Relaxed crystal structures

AgScSe2 (R3m), relaxed in r2SCAN+rVV10:
{"group": "R3m", "cell": {"a": 3.899, "c": 21.34}, "sites": [["Sc", "3a", 0, 0, 0], ["Ag", "3a", 0, 0, 0.148], ["Se", "3a", 0, 0, 0.2665], ["Se", "3a", 0, 0, 0.7412]]}

AgSrScSe3 (Cmcm), relaxed in r2SCAN+rVV10:
{"group": "Cmcm", "cell": {"a": 4.064, "b": 13.539, "c": 10.336}, "sites": [["Sr", "4c", 0, 0.7555, 0.25], ["Sc", "4a", 0, 0, 0], ["Ag", "4c", 0, 0.4678, 0.25], ["Se", "8f", 0, 0.3628, 0.0442], ["Se", "4c", 0, 0.0859, 0.25]]}

AgBaScSe3 (Cmcm), relaxed in r2SCAN+rVV10:
{"group": "Cmcm", "cell": {"a": 4.148, "b": 13.964, "c": 10.4}, "sites": [["Ba", "4c", 0, 0.7517, 0.25], ["Sc", "4a", 0, 0, 0], ["Ag", "4c", 0, 0.4649, 0.25], ["Se", "8f", 0, 0.3679, 0.0404], ["Se", "4c", 0, 0.0758, 0.25]]}

AgSc2Se4 (Fd-3m), relaxed in r2SCAN+rVV10:
{"group": "Fd-3m", "origin": 2, "cell": {"a": 11.125}, "sites": [["Ag", "8a", 0.125, 0.125, 0.125], ["Sc", "16d", 0.5, 0.5, 0.5], ["Se", "32e", 0.2586, 0.2586, 0.2586]]}

RbAgSc2Se4 (Cmcm), relaxed in r2SCAN+rVV10:
{"group": "Cmcm", "cell": {"a": 4.033, "b": 13.707, "c": 14.299}, "sites": [["Rb", "4c", 0, 0.1227, 0.25], ["Ag", "4c", 0, 0.8319, 0.25], ["Sc", "8f", 0, 0.3705, 0.0677], ["Se", "8f", 0, 0.7405, 0.0949], ["Se", "4c", 0, 0.4444, 0.25], ["Se", "4a", 0, 0, 0]]}

AgScTiSe4 (Imma), relaxed in r2SCAN+rVV10:
{"group": "Imma", "cell": {"a": 7.603, "b": 7.875, "c": 10.978}, "sites": [["Ag", "4e", 0, 0.25, 0.1301], ["Sc", "4b", 0, 0, 0.5], ["Ti", "4d", 0.25, 0.25, 0.75], ["Se", "8h", 0, 0.9732, 0.2539], ["Se", "8i", 0.2618, 0.25, 0.9826]]}

AgScVSe4 (Imma), relaxed in r2SCAN+rVV10:
{"group": "Imma", "cell": {"a": 7.633, "b": 7.926, "c": 10.603}, "sites": [["Ag", "4e", 0, 0.25, 0.1387], ["Sc", "4b", 0, 0, 0.5], ["V", "4d", 0.25, 0.25, 0.75], ["Se", "8h", 0, 0.9641, 0.2483], ["Se", "8i", 0.2641, 0.25, 0.9878]]}
